Relaxed surfaces of GeOSc (P4/nmm)

Miller indices refer to the conventional cell with roughly a = 3.7 Å, c = 6.4 Å. A slab's termination, or an adsorbate's site, needn't be the most stable one. Unless it was free, the lattice is the bulk crystal's, which may come from another functional.

A (102) slab (10 Ge, 10 O and 10 Sc atoms), relaxed in PBEsol:
30
Lattice="3.6952 0 0 0 10.0065 0 0 0 26.1106" pbc="T T F"
O 1.848 0.811 7.538
Ge 1.848 5.98 7.517
Sc 0 1.393 8.238
Sc 1.848 8.843 8.157
Ge 0 4.585 8.354
O 0 9.39 8.712
Ge 1.848 3.272 9.866
O 1.848 8.18 10.057
Sc 1.848 6.126 10.544
Sc 0 8.775 10.758
Ge 0 1.786 11.114
O 0 6.757 11.211
Ge 1.848 0.492 12.418
O 1.848 5.478 12.496
Sc 1.848 3.458 12.918
Sc 0 6.093 13.193
O 0 4.073 13.615
Ge 0 9.059 13.693
O 1.848 2.794 14.899
Ge 1.848 7.765 14.996
Sc 1.848 0.776 15.352
Sc 0 3.425 15.567
O 0 1.371 16.054
Ge 0 6.279 16.244
O 1.848 0.161 17.399
Ge 1.848 4.966 17.757
Sc 1.848 8.158 17.873
Sc 0 0.708 17.954
Ge 0 3.571 18.594
O 0 8.74 18.572

A (001) slab (8 Ge, 8 O and 8 Sc atoms), relaxed in PBEsol:
24
Lattice="3.6952 0 0 0 7.3904 0 0 0 28.3925" pbc="T T F"
Ge 1.848 5.135 7.457
Ge 0 6.601 7.845
Sc 1.848 3.891 9.905
Sc 1.848 7.346 9.909
O 1.848 1.927 10.598
O 0 3.796 10.75
O 0 0.041 10.904
O 1.848 5.603 10.995
Sc 0 1.931 11.657
Sc 0 5.603 11.891
Ge 1.848 1.835 14.068
Ge 0 3.683 14.116
Ge 0 0.013 14.325
Ge 1.848 5.555 14.277
Sc 1.848 3.635 16.502
Sc 1.848 7.307 16.735
O 0 3.635 17.398
O 1.848 1.807 17.489
O 1.848 5.442 17.642
O 0 7.311 17.795
Sc 0 1.892 18.484
Sc 0 5.347 18.487
Ge 1.848 2.637 20.547
Ge 0 4.103 20.936
